Relaxed structures from a DFT study of interstitial H in a stack of amorphous SiO2 between Mo(110) electrodes with 1.8 more O per nm²

They can include metastable forms and reference structures, such as a clean host or a free molecule. Learned potentials proposed many of the starting structures, and made any amorphous part.

A periodic cell (HMo80O88Si42), relaxed in r2SCAN:
211
Lattice="10.3305 0 0 -0.961 10.8722 0 0.6395 -0.0669 28.3016" pbc="T T T"
Mo 0.244 2.49 0.019
Mo 8.004 3.086 0.043
Mo 5.301 3.779 0.033
Mo 2.779 4.286 0.014
Mo 5.085 6.422 0.009
Mo 2.422 7.191 0.046
Mo -0.269 7.752 0.005
Mo -0.446 10.733 0.049
Mo 8.188 0.425 0.062
Mo 2.963 1.71 0.092
Mo 7.706 5.804 0.148
Mo 7.334 8.521 0.098
Mo 2.083 9.82 0.075
Mo 3.429 10.857 2.147
Mo 9.369 1.377 2.209
Mo 6.738 2.079 2.201
Mo 4.147 2.728 2.221
Mo 1.451 3.43 2.206
Mo 9.148 4.098 2.236
Mo 6.51 4.786 2.206
Mo 3.868 5.468 2.164
Mo 1.201 6.148 2.219
Mo 8.914 6.81 2.207
Mo 6.221 7.516 2.177
Mo 3.627 8.169 2.203
Mo 0.972 8.88 2.181
Mo 8.676 9.527 2.172
Mo 6.013 10.256 2.186
Mo 1.685 0.722 2.252
Mo 8.19 0.371 4.429
Mo 5.557 1.037 4.439
Mo 2.904 1.648 4.397
Mo 7.957 3.077 4.447
Mo 2.656 4.492 4.396
Mo 7.699 5.801 4.441
Mo 5.054 6.477 4.432
Mo 2.422 7.168 4.425
Mo -0.223 7.84 4.437
Mo 7.461 8.525 4.418
Mo 4.829 9.19 4.413
Mo 2.182 9.868 4.44
Mo -0.478 10.567 4.441
Mo 0.231 2.427 4.467
Mo 5.314 3.754 4.451
Mo 0.013 5.135 4.476
H 2.778 3.072 5.563
Mo 4.372 0.016 6.62
Mo 6.272 7.513 6.617
Mo 1.001 8.866 6.637
Mo 1.675 0.711 6.707
Mo 9.38 1.389 6.731
Mo 6.746 2.059 6.712
Mo 1.402 3.428 6.733
Mo 9.116 4.122 6.711
Mo 6.5 4.761 6.66
Mo 3.838 5.488 6.686
Mo 1.211 6.135 6.721
Mo 8.888 6.853 6.674
Mo 3.625 8.157 6.676
Mo 8.676 9.556 6.695
Mo 6.035 10.198 6.659
Mo 4.129 2.727 6.752
Mo 5.587 0.986 8.78
Mo 2.962 1.62 8.801
Mo -0.041 5.091 8.83
Mo 7.689 5.914 8.79
Mo 5.136 6.459 8.757
Mo 4.833 9.257 8.768
Mo 2.183 9.888 8.765
Mo 8.243 0.436 8.863
Mo 7.84 3.079 8.917
Mo 2.482 7.263 8.947
Mo -0.255 7.882 8.853
Mo -0.41 10.395 8.909
Mo 0.162 2.547 8.955
Mo 5.233 3.915 8.964
Mo 2.597 4.342 8.976
Mo 7.355 8.572 8.966
O 1.846 2.705 10.052
O 9.337 6.287 10.327
O 9.815 0.68 10.395
O 4.106 6.943 10.539
O 6.441 3.191 10.606
Si 1.186 8.75 10.826
Si 4.256 5.334 10.931
O 7.089 8.452 10.893
O 2.679 4.993 11.359
Si 9.791 6.531 11.904
O 0.669 7.615 11.904
O 1.734 9.876 11.886
Si 9.778 0.603 12.04
Si 6.514 3.928 12.062
O 5.271 4.97 12.197
O 8.092 4.441 12.292
O 0.224 5.172 12.438
Si 7.611 8.584 12.403
O 8.37 10.016 12.54
O 0.897 0.849 12.644
O 8.881 1.828 12.581
Si 1.771 4.716 12.672
O 8.577 7.284 12.707
O 4.035 9.911 13.036
O 1.951 3.168 13.083
Si 8.348 3.15 13.336
Si 2.444 10.121 13.302
O 6.703 2.918 13.361
O 6.396 8.668 13.476
Si 1.758 1.686 13.697
O 3.092 0.771 13.845
O 2.384 5.589 13.87
Si 5.119 9.396 14.13
O 1.978 9.05 14.449
O 9.23 3.474 14.652
O 5.48 10.741 14.962
O 0.996 1.914 15.124
O 4.384 8.321 15.095
O 5.341 2.366 15.51
Si 2.385 5.337 15.464
Si 2.853 8.332 15.627
Si 0.104 3.143 15.735
O 3.758 4.553 15.824
O 1.074 4.452 15.905
Si 6.245 1.088 15.977
O 2.349 6.847 16.055
O 7.737 1.576 16.34
Si 4.912 3.622 16.445
O 6.28 4.44 16.847
O 2.777 9.263 16.944
O 9.811 2.698 17.184
O 5.563 0.625 17.375
O 5.242 6.783 17.367
Si 8.693 1.578 17.636
O 0.345 9.809 17.707
O 9.359 0.125 17.841
O 4.307 2.986 17.809
Si 6.402 5.695 17.865
O 7.952 6.159 18.084
Si 1.897 9.993 18.065
O 3.145 0.702 18.255
Si 4.548 1.48 18.325
Si 9.384 10.026 18.647
Si 4.469 6.639 18.825
O 8.718 8.565 18.847
O 2.904 6.192 18.908
O 7.829 1.804 19.014
O 0.19 6.598 19.09
Si 8.923 6.985 19.129
O 5.581 5.497 19.303
O 2.227 9.33 19.479
O 4.703 8.037 19.556
O 5.258 1.54 19.774
Si 1.589 6.271 19.897
Si 6.794 1.119 20.089
O 5.869 10.363 20.117
O 9.822 10.708 20.063
O 8.372 6.696 20.615
O 1.389 4.871 20.686
Si 5.2 9.018 20.724
O 1.961 7.355 21.046
Si 2.317 8.936 21.029
O 7.145 1.643 21.567
O 6.355 8.273 21.567
O 3.82 9.285 21.571
Si -0.204 10.522 21.652
Si 7.399 7.055 21.838
O 1.17 9.695 21.864
Si 1.262 4.341 22.204
O 6.574 5.75 22.25
O 8.793 9.785 22.216
O 10.266 3.404 22.348
O 0.991 1.016 22.482
O 2.516 3.36 22.608
Si 7.425 1.546 23.137
O 8.278 7.461 23.138
O 4.889 4.182 23.232
Si 10.362 2.057 23.266
O 1.241 5.576 23.259
O 8.979 1.236 23.423
Si 5.777 5.464 23.609
Si 8.433 9.001 23.587
O 7.226 2.998 23.78
Si 3.559 3.521 23.831
O 6.484 0.473 23.9
O 4.842 6.689 24.055
O 7.101 9.39 24.43
O 9.758 9.215 24.503
O 3.98 2.237 24.728
O 0.5 2.549 24.745
O 4.384 9.098 24.72
Si 1.759 5.647 24.815
O 2.945 4.552 24.912
O 6.782 5.213 24.88
Si 5.686 10.07 24.894
O 2.45 7.131 25.046
Si 4.041 7.566 25.142
Si 7.231 3.701 25.214
O 0.455 5.082 25.673
O 8.655 3.537 25.977
O 6.079 3.005 26.149
Si 10.373 3.463 26.054
Si 9.847 9.264 26.093
Si 4.481 2.361 26.304
O 5.723 10.461 26.475
O 4.601 7.398 26.695
O 9.234 7.891 26.742
O 9.078 10.55 26.736
O 1 9.361 26.808
O 2.432 5.561 27.216
Mo 5.472 9.079 28.14
Mo 6.162 0.849 28.229
Mo 0.73 5.124 28.276

A periodic cell (HMo80O88Si42), relaxed in r2SCAN:
211
Lattice="10.3305 0 0 -0.961 10.8722 0 0.6395 -0.0669 28.3016" pbc="T T T"
Mo 0.245 2.481 0.018
Mo 8.003 3.084 0.041
Mo 5.302 3.774 0.034
Mo 2.776 4.282 0.015
Mo 5.084 6.418 0.007
Mo 2.425 7.189 0.048
Mo -0.262 7.747 0.007
Mo -0.439 10.723 0.049
Mo 8.183 0.426 0.062
Mo 2.965 1.707 0.092
Mo 7.705 5.803 0.147
Mo 7.336 8.517 0.091
Mo 2.083 9.823 0.083
Mo 3.433 10.853 2.147
Mo 9.368 1.373 2.202
Mo 6.736 2.079 2.202
Mo 4.149 2.725 2.22
Mo 1.452 3.43 2.195
Mo 9.144 4.095 2.232
Mo 6.51 4.785 2.206
Mo 3.869 5.466 2.164
Mo 1.202 6.143 2.222
Mo 8.915 6.808 2.207
Mo 6.223 7.516 2.175
Mo 3.627 8.166 2.203
Mo 0.974 8.877 2.186
Mo 8.678 9.524 2.171
Mo 6.015 10.251 2.183
Mo 1.687 0.723 2.26
Mo 8.184 0.366 4.427
Mo 5.559 1.031 4.437
Mo 2.947 1.647 4.416
Mo 7.946 3.076 4.442
Mo 2.689 4.486 4.417
Mo 7.699 5.8 4.439
Mo 5.054 6.477 4.432
Mo 2.422 7.165 4.426
Mo -0.224 7.839 4.438
Mo 7.463 8.524 4.418
Mo 4.829 9.186 4.415
Mo 2.185 9.863 4.441
Mo -0.473 10.566 4.443
Mo 0.185 2.409 4.452
Mo 5.305 3.754 4.458
Mo 0.007 5.144 4.476
H 1.839 2.976 5.033
Mo 4.373 0.016 6.624
Mo 6.271 7.511 6.617
Mo 1.001 8.865 6.638
Mo 1.675 0.712 6.707
Mo 9.378 1.391 6.738
Mo 6.734 2.059 6.708
Mo 4.093 2.742 6.709
Mo 9.119 4.12 6.714
Mo 6.494 4.759 6.657
Mo 3.831 5.475 6.679
Mo 1.213 6.134 6.724
Mo 8.886 6.851 6.675
Mo 3.626 8.155 6.678
Mo 8.671 9.553 6.694
Mo 6.036 10.198 6.658
Mo 1.431 3.432 6.763
Mo 5.576 0.991 8.769
Mo 2.96 1.619 8.795
Mo -0.046 5.087 8.833
Mo 7.688 5.916 8.792
Mo 5.137 6.457 8.753
Mo 4.833 9.254 8.768
Mo 2.178 9.893 8.764
Mo 8.24 0.442 8.863
Mo 7.833 3.079 8.913
Mo 2.482 7.263 8.943
Mo -0.255 7.884 8.85
Mo -0.413 10.396 8.908
Mo 0.167 2.546 8.963
Mo 5.223 3.906 8.952
Mo 2.596 4.34 8.985
Mo 7.353 8.569 8.962
O 1.85 2.699 10.058
O 9.329 6.285 10.323
O 9.809 0.678 10.396
O 4.108 6.944 10.535
O 6.438 3.192 10.599
Si 1.186 8.747 10.823
Si 4.262 5.336 10.927
O 7.081 8.456 10.891
O 2.685 4.993 11.358
Si 9.785 6.528 11.9
O 0.656 7.619 11.903
O 1.737 9.874 11.88
Si 9.777 0.596 12.041
Si 6.517 3.927 12.056
O 5.28 4.975 12.191
O 8.1 4.429 12.282
O 0.226 5.171 12.429
Si 7.609 8.579 12.399
O 8.386 10.003 12.538
O 0.896 0.854 12.639
O 8.87 1.809 12.59
Si 1.773 4.717 12.669
O 8.566 7.272 12.703
O 4.036 9.912 13.032
O 1.954 3.17 13.081
Si 8.347 3.142 13.334
Si 2.445 10.121 13.297
O 6.7 2.921 13.358
O 6.398 8.672 13.476
Si 1.76 1.688 13.694
O 3.093 0.771 13.839
O 2.381 5.591 13.868
Si 5.119 9.397 14.128
O 1.978 9.05 14.444
O 9.231 3.472 14.647
O 5.478 10.744 14.96
O 0.999 1.916 15.121
O 4.384 8.323 15.093
O 5.339 2.367 15.508
Si 2.382 5.338 15.462
Si 2.852 8.334 15.624
Si 0.104 3.143 15.731
O 3.755 4.554 15.822
O 1.071 4.454 15.903
Si 6.243 1.09 15.976
O 2.348 6.849 16.053
O 7.735 1.579 16.338
Si 4.909 3.622 16.443
O 6.277 4.441 16.845
O 2.774 9.267 16.94
O 9.812 2.697 17.181
O 5.562 0.627 17.374
O 5.239 6.782 17.364
Si 8.692 1.579 17.633
O 0.343 9.816 17.703
O 9.354 0.125 17.84
O 4.304 2.986 17.807
Si 6.401 5.696 17.862
O 7.951 6.159 18.079
Si 1.895 9.994 18.064
O 3.147 0.701 18.263
Si 4.549 1.482 18.326
Si 9.382 10.027 18.646
Si 4.467 6.639 18.823
O 8.72 8.565 18.846
O 2.902 6.191 18.909
O 7.831 1.807 19.013
O 0.189 6.595 19.09
Si 8.922 6.984 19.126
O 5.581 5.499 19.302
O 2.219 9.322 19.475
O 4.7 8.04 19.551
O 5.261 1.546 19.774
Si 1.587 6.269 19.898
Si 6.796 1.121 20.088
O 5.868 10.365 20.115
O 9.819 10.71 20.062
O 8.367 6.695 20.611
O 1.387 4.87 20.689
Si 5.198 9.02 20.72
O 1.958 7.354 21.048
Si 2.313 8.935 21.027
O 7.151 1.643 21.566
O 6.352 8.274 21.563
O 3.817 9.288 21.566
Si -0.207 10.524 21.651
Si 7.396 7.056 21.835
O 1.168 9.696 21.861
Si 1.261 4.34 22.207
O 6.569 5.752 22.25
O 8.791 9.787 22.216
O 10.265 3.403 22.352
O 0.99 1.016 22.483
O 2.517 3.36 22.61
Si 7.425 1.545 23.137
O 8.277 7.462 23.134
O 4.89 4.181 23.238
Si 10.362 2.055 23.269
O 1.24 5.575 23.263
O 8.979 1.234 23.427
Si 5.777 5.465 23.611
Si 8.43 9.001 23.585
O 7.226 2.997 23.782
Si 3.559 3.519 23.834
O 6.482 0.472 23.897
O 4.841 6.688 24.058
O 7.096 9.387 24.427
O 9.753 9.212 24.504
O 3.979 2.233 24.728
O 0.5 2.546 24.749
O 4.378 9.098 24.718
Si 1.759 5.645 24.819
O 2.945 4.549 24.916
O 6.785 5.215 24.88
Si 5.681 10.069 24.89
O 2.449 7.129 25.05
Si 4.039 7.566 25.144
Si 7.231 3.702 25.215
O 0.456 5.08 25.678
O 8.655 3.536 25.979
O 6.076 3.009 26.148
Si 10.374 3.461 26.058
Si 9.847 9.247 26.093
Si 4.483 2.35 26.304
O 5.719 10.458 26.471
O 4.602 7.401 26.695
O 9.243 7.869 26.741
O 1.001 9.353 26.802
O 9.067 10.52 26.751
O 2.435 5.559 27.218
Mo 5.478 9.075 28.134
Mo 6.163 0.845 28.229
Mo 0.731 5.121 28.275

A periodic cell (HMo80O88Si42), relaxed in r2SCAN:
211
Lattice="10.3305 0 0 -0.961 10.8722 0 0.6395 -0.0669 28.3016" pbc="T T T"
Mo 8.008 3.107 0.041
Mo 5.328 3.784 0.042
Mo 2.784 4.309 0.031
Mo 5.119 6.455 0.017
Mo 2.459 7.209 0.045
Mo 7.391 8.561 0.03
Mo -0.451 10.703 0.038
Mo 8.171 0.481 0.118
Mo 2.963 1.729 0.09
Mo 7.742 5.883 0.098
Mo -0.111 7.78 0.055
Mo 2.11 9.865 0.134
Mo 4.396 0.003 2.156
Mo 1.682 0.729 2.249
Mo 9.381 1.393 2.21
Mo 6.743 2.107 2.22
Mo 4.154 2.738 2.216
Mo 1.457 3.435 2.209
Mo 9.156 4.116 2.224
Mo 6.529 4.804 2.2
Mo 3.885 5.479 2.17
Mo 1.218 6.15 2.231
Mo 8.918 6.824 2.192
Mo 6.243 7.53 2.17
Mo 3.641 8.179 2.217
Mo 0.99 8.884 2.217
Mo 8.69 9.533 2.17
Mo 6.026 10.262 2.18
Mo 8.201 0.385 4.434
Mo 5.574 1.044 4.446
Mo 2.883 1.662 4.421
Mo 7.981 3.092 4.442
Mo 5.37 3.798 4.44
Mo 2.637 4.497 4.421
Mo 7.719 5.821 4.435
Mo 5.065 6.495 4.433
Mo 2.438 7.177 4.438
Mo -0.213 7.857 4.441
Mo 7.471 8.537 4.419
Mo 4.837 9.209 4.425
Mo 0.255 2.438 4.475
Mo 0.021 5.153 4.469
Mo 2.194 9.88 4.451
Mo -0.467 10.583 4.453
H 3.746 3.164 5.045
Mo 4.373 0.027 6.633
Mo 6.285 7.527 6.622
Mo 1.011 8.877 6.644
Mo 1.684 0.734 6.713
Mo 9.388 1.406 6.729
Mo 6.749 2.073 6.711
Mo 1.447 3.432 6.696
Mo 9.138 4.133 6.708
Mo 6.511 4.769 6.666
Mo 3.849 5.497 6.695
Mo 1.221 6.145 6.72
Mo 8.896 6.859 6.674
Mo 3.638 8.169 6.68
Mo 8.688 9.567 6.7
Mo 6.047 10.21 6.668
Mo 4.098 2.737 6.795
Mo 5.603 0.997 8.793
Mo 2.969 1.63 8.819
Mo -0.02 5.1 8.825
Mo 7.708 5.923 8.787
Mo 5.143 6.467 8.762
Mo 4.843 9.271 8.775
Mo 2.195 9.899 8.772
Mo 8.246 0.461 8.86
Mo 0.179 2.554 8.939
Mo 7.857 3.088 8.92
Mo 2.488 7.269 8.949
Mo -0.243 7.892 8.859
Mo -0.406 10.405 8.906
Mo 5.245 3.931 8.971
Mo 2.597 4.363 8.977
Mo 7.364 8.577 8.963
O 1.846 2.722 10.056
O 9.347 6.292 10.321
O 9.825 0.694 10.39
O 4.115 6.952 10.543
O 6.45 3.199 10.607
Si 1.195 8.73 10.83
Si 4.263 5.343 10.936
O 7.071 8.46 10.888
O 2.685 5.003 11.36
Si 9.79 6.531 11.903
O 0.67 7.614 11.924
O 1.745 9.874 11.87
Si 9.781 0.606 12.035
Si 6.518 3.934 12.065
O 5.276 4.975 12.203
O 8.095 4.448 12.297
O 0.222 5.166 12.427
Si 7.604 8.587 12.394
O 8.365 10.02 12.529
O 0.899 0.841 12.645
O 8.891 1.834 12.579
Si 1.77 4.715 12.666
O 8.569 7.285 12.696
O 4.039 9.913 13.032
O 1.951 3.167 13.074
Si 8.354 3.153 13.336
Si 2.448 10.123 13.291
O 6.709 2.919 13.361
O 6.398 8.669 13.478
Si 1.761 1.686 13.692
O 3.097 0.773 13.834
O 2.371 5.589 13.868
Si 5.12 9.398 14.129
O 1.976 9.054 14.439
O 9.233 3.474 14.656
O 5.482 10.744 14.96
O 1.002 1.916 15.121
O 4.38 8.329 15.096
O 5.338 2.364 15.504
Si 2.379 5.338 15.461
Si 2.846 8.337 15.621
Si 0.107 3.14 15.737
O 3.756 4.555 15.812
O 1.073 4.451 15.913
Si 6.242 1.089 15.976
O 2.345 6.85 16.05
O 7.732 1.576 16.347
Si 4.906 3.621 16.436
O 6.276 4.433 16.841
O 2.759 9.264 16.942
O 9.814 2.688 17.185
O 5.235 6.776 17.34
O 5.553 0.627 17.372
Si 8.687 1.579 17.643
O 0.328 9.819 17.707
O 4.292 2.987 17.797
Si 6.4 5.697 17.847
O 9.339 0.122 17.867
O 7.952 6.158 18.055
Si 1.881 9.995 18.063
O 3.135 0.703 18.254
Si 4.536 1.484 18.318
Si 9.372 10.02 18.66
Si 4.463 6.644 18.799
O 2.902 6.182 18.894
O 8.719 8.553 18.855
O 7.82 1.821 19.018
O 0.189 6.579 19.081
Si 8.923 6.968 19.113
O 5.584 5.516 19.291
O 4.681 8.058 19.509
O 2.201 9.332 19.48
O 5.245 1.555 19.768
Si 1.59 6.255 19.887
Si 6.779 1.132 20.085
O 5.853 10.376 20.098
O 9.813 10.688 20.081
O 8.36 6.654 20.591
O 1.398 4.857 20.681
Si 5.188 9.023 20.686
O 1.96 7.342 21.034
Si 2.309 8.924 21.024
O 6.355 8.268 21.502
O 7.12 1.643 21.57
O 3.817 9.275 21.553
Si -0.207 10.499 21.668
Si 7.366 7.029 21.792
O 1.167 9.67 21.877
Si 1.264 4.322 22.197
O 6.511 5.745 22.205
O 8.795 9.761 22.24
O 10.269 3.381 22.326
O 0.989 0.992 22.497
O 2.519 3.345 22.61
Si 7.412 1.547 23.138
O 8.226 7.426 23.106
O 4.89 4.17 23.25
Si 10.35 2.042 23.257
O 1.23 5.554 23.258
O 8.966 1.218 23.405
Si 5.762 5.471 23.595
Si 8.372 8.957 23.576
O 7.246 3.004 23.78
Si 3.558 3.505 23.838
O 6.462 0.488 23.91
O 4.829 6.693 24.054
O 7.03 9.358 24.389
O 9.657 9.106 24.556
O 3.98 2.225 24.737
O 0.474 2.544 24.736
O 4.334 9.106 24.712
O 6.802 5.239 24.84
Si 1.756 5.633 24.812
O 2.942 4.54 24.913
Si 5.641 10.069 24.885
O 2.435 7.12 25.039
Si 4.021 7.568 25.14
Si 7.236 3.73 25.203
O 0.464 5.072 25.687
O 8.651 3.566 25.985
O 6.069 3.062 26.135
Si 10.37 3.454 26.056
Si 9.769 9.022 26.134
Si 4.497 2.368 26.308
O 5.706 10.445 26.468
O 4.594 7.411 26.69
O 9.28 7.596 26.791
O 0.912 9.299 26.775
O 8.816 10.107 26.929
O 2.461 5.569 27.215
Mo 5.489 9.1 28.14
Mo 6.156 0.868 28.224
Mo 0.888 2.399 28.298
Mo 0.765 5.094 28.275

A periodic cell (HMo80O88Si42), relaxed in r2SCAN:
211
Lattice="10.3305 0 0 -0.961 10.8722 0 0.6395 -0.0669 28.3016" pbc="T T T"
Mo 8.013 3.114 0.038
Mo 5.331 3.79 0.043
Mo 2.789 4.314 0.031
Mo 5.124 6.464 0.017
Mo 2.464 7.216 0.044
Mo 7.394 8.57 0.032
Mo -0.444 10.701 0.04
Mo 8.176 0.485 0.118
Mo 2.963 1.733 0.093
Mo 7.75 5.894 0.095
Mo -0.097 7.795 0.055
Mo 2.116 9.877 0.141
Mo 4.4 0.012 2.162
Mo 9.387 1.399 2.209
Mo 6.749 2.113 2.219
Mo 4.157 2.744 2.225
Mo 1.459 3.44 2.203
Mo 9.157 4.122 2.222
Mo 6.532 4.81 2.2
Mo 3.888 5.483 2.169
Mo 1.222 6.155 2.228
Mo 8.921 6.831 2.192
Mo 6.247 7.534 2.17
Mo 3.642 8.186 2.218
Mo 0.995 8.891 2.222
Mo 8.696 9.541 2.172
Mo 6.031 10.268 2.18
Mo 1.688 0.743 2.26
Mo 8.203 0.391 4.434
Mo 5.57 1.058 4.446
Mo 2.912 1.716 4.442
Mo 7.985 3.099 4.441
Mo 5.369 3.773 4.42
Mo 2.628 4.465 4.398
Mo 7.72 5.83 4.438
Mo 5.072 6.512 4.428
Mo 2.443 7.179 4.438
Mo -0.207 7.866 4.441
Mo 7.477 8.547 4.422
Mo 4.841 9.216 4.426
Mo 0.258 2.442 4.478
Mo 0.021 5.157 4.465
Mo 2.199 9.899 4.453
Mo -0.457 10.598 4.456
H 3.991 4.126 5.58
Mo 4.376 0.029 6.633
Mo 6.288 7.538 6.628
Mo 1.013 8.884 6.643
Mo 1.685 0.738 6.711
Mo 9.394 1.417 6.731
Mo 6.751 2.078 6.711
Mo 1.448 3.441 6.697
Mo 9.14 4.139 6.707
Mo 6.521 4.776 6.673
Mo 3.84 5.546 6.738
Mo 1.218 6.155 6.715
Mo 8.896 6.864 6.672
Mo 3.642 8.188 6.681
Mo 8.691 9.573 6.702
Mo 6.051 10.222 6.666
Mo 4.094 2.703 6.765
Mo 5.613 1.008 8.803
Mo 2.974 1.631 8.812
Mo -0.021 5.107 8.828
Mo 7.716 5.929 8.792
Mo 5.152 6.481 8.778
Mo 4.845 9.285 8.777
Mo 2.197 9.908 8.775
Mo 8.247 0.467 8.864
Mo 0.18 2.562 8.94
Mo 7.858 3.095 8.921
Mo -0.237 7.899 8.863
Mo -0.402 10.41 8.906
Mo 5.241 3.937 8.962
Mo 2.594 4.366 8.972
Mo 2.491 7.28 8.96
Mo 7.365 8.59 8.96
O 1.852 2.721 10.05
O 9.349 6.298 10.326
O 9.823 0.688 10.393
O 6.434 3.179 10.599
O 4.114 6.946 10.555
Si 1.197 8.708 10.836
Si 4.261 5.334 10.935
O 7.069 8.445 10.887
O 2.681 4.995 11.358
Si 9.787 6.527 11.91
O 0.663 7.613 11.946
O 1.75 9.87 11.857
Si 9.778 0.591 12.036
Si 6.51 3.913 12.059
O 5.271 4.957 12.202
O 8.091 4.422 12.284
O 0.219 5.16 12.428
Si 7.6 8.574 12.393
O 8.372 10 12.525
O 0.895 0.83 12.649
O 8.878 1.808 12.587
Si 1.766 4.707 12.664
O 8.559 7.268 12.701
O 4.04 9.91 13.027
O 1.944 3.158 13.067
Si 8.346 3.134 13.333
Si 2.448 10.119 13.282
O 6.701 2.903 13.359
O 6.395 8.665 13.478
Si 1.76 1.679 13.69
O 3.098 0.769 13.826
O 2.373 5.577 13.867
Si 5.116 9.395 14.127
O 1.972 9.049 14.427
O 9.23 3.46 14.649
O 5.476 10.74 14.962
O 1.006 1.911 15.121
O 4.373 8.326 15.093
O 5.329 2.361 15.507
Si 2.375 5.333 15.461
Si 2.838 8.335 15.613
Si 0.104 3.133 15.732
O 3.75 4.553 15.822
O 1.066 4.447 15.908
Si 6.234 1.086 15.977
O 2.338 6.848 16.044
O 7.724 1.576 16.346
Si 4.898 3.615 16.443
O 6.27 4.423 16.853
O 2.747 9.266 16.93
O 9.812 2.68 17.181
O 5.236 6.77 17.334
O 5.548 0.622 17.374
Si 8.681 1.577 17.641
O 0.317 9.832 17.696
O 4.282 2.978 17.802
Si 6.4 5.694 17.849
O 9.322 0.115 17.866
O 7.953 6.154 18.053
Si 1.871 9.988 18.059
O 3.137 0.689 18.275
Si 4.535 1.476 18.325
Si 9.365 10.019 18.655
Si 4.463 6.651 18.793
O 2.903 6.185 18.893
O 8.723 8.548 18.851
O 7.819 1.825 19.018
O 0.189 6.574 19.088
Si 8.923 6.964 19.113
O 5.585 5.529 19.296
O 4.678 8.074 19.487
O 2.172 9.297 19.467
O 5.248 1.552 19.772
Si 1.593 6.25 19.889
Si 6.784 1.134 20.088
O 5.863 10.379 20.106
O 9.804 10.688 20.078
O 8.353 6.653 20.588
O 1.405 4.849 20.68
Si 5.184 9.025 20.677
O 1.966 7.33 21.044
Si 2.301 8.915 21.017
O 6.339 8.255 21.496
O 3.809 9.281 21.535
O 7.125 1.65 21.571
Si -0.213 10.495 21.664
Si 7.358 7.023 21.788
O 1.159 9.664 21.869
Si 1.267 4.315 22.196
O 6.511 5.736 22.206
O 8.79 9.758 22.239
O 10.271 3.375 22.323
O 0.987 0.986 22.498
O 2.52 3.337 22.612
Si 7.413 1.548 23.139
O 8.216 7.423 23.103
Si 10.351 2.038 23.258
O 4.889 4.167 23.252
O 1.23 5.547 23.256
O 8.967 1.216 23.409
Si 5.762 5.467 23.597
Si 8.367 8.953 23.574
O 7.249 3.004 23.783
Si 3.558 3.502 23.841
O 6.46 0.488 23.907
O 4.831 6.691 24.055
O 7.027 9.359 24.388
O 9.652 9.094 24.555
O 3.982 2.222 24.741
O 0.476 2.544 24.735
O 4.332 9.105 24.709
O 6.801 5.238 24.844
Si 1.757 5.631 24.809
O 2.942 4.538 24.915
Si 5.638 10.069 24.883
O 2.435 7.119 25.034
Si 4.02 7.567 25.139
Si 7.238 3.729 25.206
O 0.467 5.073 25.688
O 8.654 3.568 25.986
O 6.072 3.059 26.138
Si 10.374 3.453 26.056
Si 9.765 9.019 26.133
Si 4.498 2.367 26.311
O 5.702 10.449 26.465
O 4.59 7.412 26.69
O 9.278 7.595 26.799
O 0.91 9.298 26.769
O 8.817 10.109 26.927
O 2.465 5.575 27.217
Mo 5.497 9.109 28.141
Mo 6.164 0.876 28.224
Mo 0.892 2.404 28.298
Mo 0.766 5.099 28.273
